Relaxed structures: In0.9375Al0.0625As0.875Sb0.125/In0.5625Al0.3125Ga0.125As0.75Sb0.25 on GaSb(001)

Each layer is strained to the substrate's lattice, and an alloy is one quasirandom cell.

Bulk In0.5625Al0.3125Ga0.125As0.75Sb0.25, strained in its (001) plane (5 Al, 12 As, 2 Ga, 9 In and 4 Sb atoms), relaxed in r2SCAN+rVV10:
32
Lattice="8.6394 0 0 0 8.6394 0 0 0 11.8" pbc="T T T"
Al 0.049 0.141 0.775
Al 4.278 0.127 0.787
In 0.062 4.207 0.79
Al 4.266 4.191 0.826
As 6.493 0.069 2.018
As 6.388 4.271 2.134
As 2.152 0.151 2.15
As 2.264 4.174 2.265
In 2.114 6.5 3.533
In 6.52 6.523 3.551
Al 2.175 2.14 3.658
In 6.442 2.128 3.691
As 0.119 2.174 5.02
As 4.176 2.07 5.129
As 0.021 6.457 5.1
Sb 4.29 6.568 5.231
In 0.145 0.03 6.551
Ga 4.162 0.136 6.646
In 0.069 4.275 6.63
In 4.264 4.189 6.714
Sb 6.395 0.058 7.997
As 6.504 4.242 8.098
As 2.242 0.05 8.202
As 2.148 4.272 8.303
Al 2.201 6.5 9.488
In 6.437 6.409 9.555
Ga 2.182 2.137 9.678
In 6.469 2.201 9.739
As 0.114 2.07 11.068
Sb 0.106 6.575 11.091
As 4.218 2.175 11.171
Sb 4.206 6.462 11.209

A superlattice of the two layers (10 Al, 41 As, 2 Ga, 36 In and 7 Sb atoms), relaxed in r2SCAN:
96
Lattice="8.6394 0 0 0 8.6394 0 0 0 36.0621" pbc="T T T"
In 0.024 0.015 0.702
In 4.297 0.111 0.837
In 4.307 4.226 0.821
In 0.015 4.308 0.762
As 6.515 0.033 2.244
As 2.125 0.013 2.318
As 6.487 4.295 2.318
As 2.155 4.314 2.352
In 6.497 2.123 3.833
In 6.458 6.524 3.783
In 2.146 2.146 3.871
In 2.178 6.5 3.857
As 8.61 6.505 5.321
As 4.34 2.035 5.368
As 8.622 2.145 5.374
As 4.346 6.601 5.401
Al 4.332 0.022 6.845
In 4.398 4.298 6.762
In 8.54 4.339 6.821
In 8.636 8.631 6.902
As 2.289 0.032 8.298
As 6.357 0.022 8.305
Sb 2.172 4.309 8.406
As 6.446 4.299 8.4
In 6.374 6.505 9.846
In 6.455 2.132 9.937
In 2.284 6.61 9.936
In 2.179 2.051 10.025
As 4.342 2.143 11.539
As 8.614 2.116 11.509
As 4.353 6.49 11.532
Sb 8.624 6.514 11.49
In 0.001 4.234 13.102
In 4.321 4.318 13.058
In 4.347 8.633 13.066
In 8.612 0.077 13.175
As 2.197 0.005 14.604
As 2.174 4.309 14.619
As 6.467 4.319 14.629
As 6.439 8.636 14.659
In 2.212 2.145 16.142
In 6.425 2.158 16.149
In 2.177 6.49 16.144
In 6.457 6.479 16.189
As 8.637 2.055 17.587
As 0.016 6.566 17.675
As 4.321 2.164 17.751
As 4.297 6.465 17.758
Al 0.013 0.033 19.002
Al 4.306 0.004 19.038
In 0.006 4.271 19.035
Al 4.31 4.299 19.065
As 6.494 0.007 20.299
As 2.143 0.103 20.355
As 6.378 4.306 20.434
As 2.258 4.2 20.451
Al 2.176 2.134 21.847
In 2.109 6.487 21.793
In 6.442 2.112 21.924
In 6.526 6.519 21.88
As 0.132 2.171 23.254
As 4.165 2.071 23.361
As 0.04 6.451 23.399
Sb 4.271 6.564 23.517
In 0.15 0.042 24.825
Ga 4.154 0.148 24.907
In 0.073 4.258 24.909
In 4.258 4.176 24.986
Sb 6.389 0.063 26.271
As 6.501 4.234 26.384
As 2.247 0.056 26.482
As 2.151 4.266 26.591
In 6.432 6.411 27.844
Al 2.206 6.503 27.775
Ga 2.185 2.133 27.973
In 6.463 2.195 28.037
As 0.118 2.064 29.361
Sb 0.111 6.59 29.381
As 4.21 2.175 29.488
Sb 4.199 6.467 29.519
Al 4.273 0.132 30.916
Al 0.057 0.15 30.891
In 0.079 4.21 30.867
Al 4.25 4.194 30.949
As 6.501 0.082 32.135
As 6.408 4.266 32.201
As 2.147 0.164 32.306
As 2.24 4.178 32.408
In 6.556 6.505 33.62
In 2.089 6.509 33.697
Al 2.165 2.152 33.84
In 6.47 2.158 33.8
As 0.094 2.176 35.23
As 4.223 2.153 35.25
Sb 4.342 6.5 35.293
As 8.622 6.469 35.263
